Relaxed structures: Rb4CdP2

In Rb4CdP2, one Rb atom in 16 (9-fold site) was replaced by K or Ba. All runs used one cell of 28 atoms, in which the atoms and the lattice relaxed.

Rb4CdP2 (R-3m), relaxed in TPSSh (VASP):
{"group": "R-3m", "cell": {"a": 5.993, "c": 27.923}, "sites": [["Cd", "3a", 0, 0, 0], ["P", "6c", 0, 0, 0.0864], ["Rb", "6c", 0, 0, 0.208], ["Rb", "6c", 0, 0, 0.39]]}

K substituting for Rb (9-fold site) in Rb4CdP2 (R-3m), 1 in 16, relaxed in r2SCAN (VASP):
{"group": "R3m", "cell": {"a": 11.874, "c": 27.804}, "sites": [["Cd", "3a", 0, 0, 0.5007], ["Cd", "9b", 0.1691, 0.3381, 0.8334], ["K", "3a", 0, 0, 0.1062], ["P", "3a", 0, 0, 0.4143], ["P", "3a", 0, 0, 0.5871], ["P", "9b", 0.0004, 0.5002, 0.5864], ["P", "9b", 0.1693, 0.3387, 0.7471], ["Rb", "3a", 0, 0, 0.2918], ["Rb", "3a", 0, 0, 0.7084], ["Rb", "3a", 0, 0, 0.8883], ["Rb", "9b", 0.0005, 0.5003, 0.8888], ["Rb", "9b", 0.1668, 0.3335, 0.4452], ["Rb", "9b", 0.1672, 0.3344, 0.6254], ["Rb", "9b", 0.1672, 0.3344, 0.0414]]}

K substituting for Rb (9-fold site) in Rb4CdP2 (R-3m), 1 in 16, relaxed in PBEsol (VASP):
{"group": "R3m", "cell": {"a": 11.722, "c": 27.514}, "sites": [["Cd", "3a", 0, 0, 0.5007], ["Cd", "9b", 0.1689, 0.3378, 0.8334], ["K", "3a", 0, 0, 0.1063], ["P", "3a", 0, 0, 0.4137], ["P", "3a", 0, 0, 0.5877], ["P", "9b", 0.0004, 0.5002, 0.587], ["P", "9b", 0.1691, 0.3382, 0.7464], ["Rb", "3a", 0, 0, 0.2918], ["Rb", "3a", 0, 0, 0.7084], ["Rb", "3a", 0, 0, 0.8884], ["Rb", "9b", 0.0005, 0.5002, 0.8891], ["Rb", "9b", 0.1667, 0.3334, 0.445], ["Rb", "9b", 0.1671, 0.3343, 0.0415], ["Rb", "9b", 0.1672, 0.3343, 0.6253]]}

K substituting for Rb (9-fold site) in Rb4CdP2 (R-3m), 1 in 16, relaxed in HSE06 (VASP):
{"group": "R3m", "cell": {"a": 11.894, "c": 27.827}, "sites": [["Cd", "3a", 0, 0, 0.5007], ["Cd", "9b", 0.169, 0.338, 0.8334], ["K", "3a", 0, 0, 0.1043], ["P", "3a", 0, 0, 0.4142], ["P", "3a", 0, 0, 0.5872], ["P", "9b", 0.0004, 0.5002, 0.5865], ["P", "9b", 0.1693, 0.3385, 0.7469], ["Rb", "3a", 0, 0, 0.2921], ["Rb", "3a", 0, 0, 0.708], ["Rb", "3a", 0, 0, 0.8903], ["Rb", "9b", 0.0005, 0.5002, 0.891], ["Rb", "9b", 0.1667, 0.3334, 0.4431], ["Rb", "9b", 0.167, 0.334, 0.0413], ["Rb", "9b", 0.1673, 0.3345, 0.6255]]}

K substituting for Rb (9-fold site) in Rb4CdP2 (R-3m), 1 in 16, relaxed in TPSSh (VASP):
{"group": "R3m", "cell": {"a": 11.944, "c": 27.96}, "sites": [["Cd", "3a", 0, 0, 0.5007], ["Cd", "9b", 0.1689, 0.3379, 0.8334], ["K", "3a", 0, 0, 0.1056], ["P", "3a", 0, 0, 0.4143], ["P", "3a", 0, 0, 0.587], ["P", "9b", 0.0004, 0.5002, 0.5864], ["P", "9b", 0.1692, 0.3385, 0.7471], ["Rb", "3a", 0, 0, 0.292], ["Rb", "3a", 0, 0, 0.708], ["Rb", "3a", 0, 0, 0.8892], ["Rb", "9b", 0.0005, 0.5003, 0.8898], ["Rb", "9b", 0.1667, 0.3333, 0.4443], ["Rb", "9b", 0.167, 0.334, 0.0414], ["Rb", "9b", 0.1672, 0.3345, 0.6255]]}

Ba substituting for Rb (9-fold site) in Rb4CdP2 (R-3m), 1 in 16, relaxed in r2SCAN (VASP):
{"group": "R3m", "cell": {"a": 11.841, "c": 28.107}, "sites": [["Ba", "3a", 0, 0, 0.0933], ["Cd", "3a", 0, 0, 0.5014], ["Cd", "9b", 0.1775, 0.3551, 0.8343], ["P", "3a", 0, 0, 0.4158], ["P", "3a", 0, 0, 0.587], ["P", "9b", 0.0038, 0.5019, 0.586], ["P", "9b", 0.1752, 0.3505, 0.7478], ["Rb", "3a", 0, 0, 0.2857], ["Rb", "3a", 0, 0, 0.7065], ["Rb", "3a", 0, 0, 0.888], ["Rb", "9b", 0.1672, 0.3345, 0.2246], ["Rb", "9b", 0.1683, 0.3365, 0.4494], ["Rb", "9b", 0.1696, 0.3392, 0.6261], ["Rb", "9b", 0.1751, 0.3502, 0.0392]]}

Ba substituting for Rb (9-fold site) in Rb4CdP2 (R-3m), 1 in 16, relaxed in PBEsol (VASP):
{"group": "R3m", "cell": {"a": 11.686, "c": 27.83}, "sites": [["Ba", "3a", 0, 0, 0.0941], ["Cd", "3a", 0, 0, 0.5014], ["Cd", "9b", 0.1773, 0.3547, 0.8343], ["P", "3a", 0, 0, 0.4152], ["P", "3a", 0, 0, 0.5876], ["P", "9b", 0.0033, 0.5017, 0.5866], ["P", "9b", 0.1754, 0.3508, 0.7473], ["Rb", "3a", 0, 0, 0.2857], ["Rb", "3a", 0, 0, 0.7064], ["Rb", "3a", 0, 0, 0.8882], ["Rb", "9b", 0.1675, 0.335, 0.2247], ["Rb", "9b", 0.1681, 0.3363, 0.4489], ["Rb", "9b", 0.1698, 0.3396, 0.6262], ["Rb", "9b", 0.1748, 0.3497, 0.0392]]}

Ba substituting for Rb (9-fold site) in Rb4CdP2 (R-3m), 1 in 16, relaxed in HSE06 (VASP):
{"group": "R3m", "cell": {"a": 11.869, "c": 28.163}, "sites": [["Ba", "3a", 0, 0, 0.0928], ["Cd", "3a", 0, 0, 0.5015], ["Cd", "9b", 0.1769, 0.3539, 0.8343], ["P", "3a", 0, 0, 0.4158], ["P", "3a", 0, 0, 0.5872], ["P", "9b", 0.0029, 0.5015, 0.5861], ["P", "9b", 0.176, 0.3521, 0.7478], ["Rb", "3a", 0, 0, 0.2858], ["Rb", "3a", 0, 0, 0.7058], ["Rb", "3a", 0, 0, 0.89], ["Rb", "9b", 0.1675, 0.3351, 0.2264], ["Rb", "9b", 0.168, 0.336, 0.4473], ["Rb", "9b", 0.1702, 0.3403, 0.6262], ["Rb", "9b", 0.1753, 0.3506, 0.0389]]}
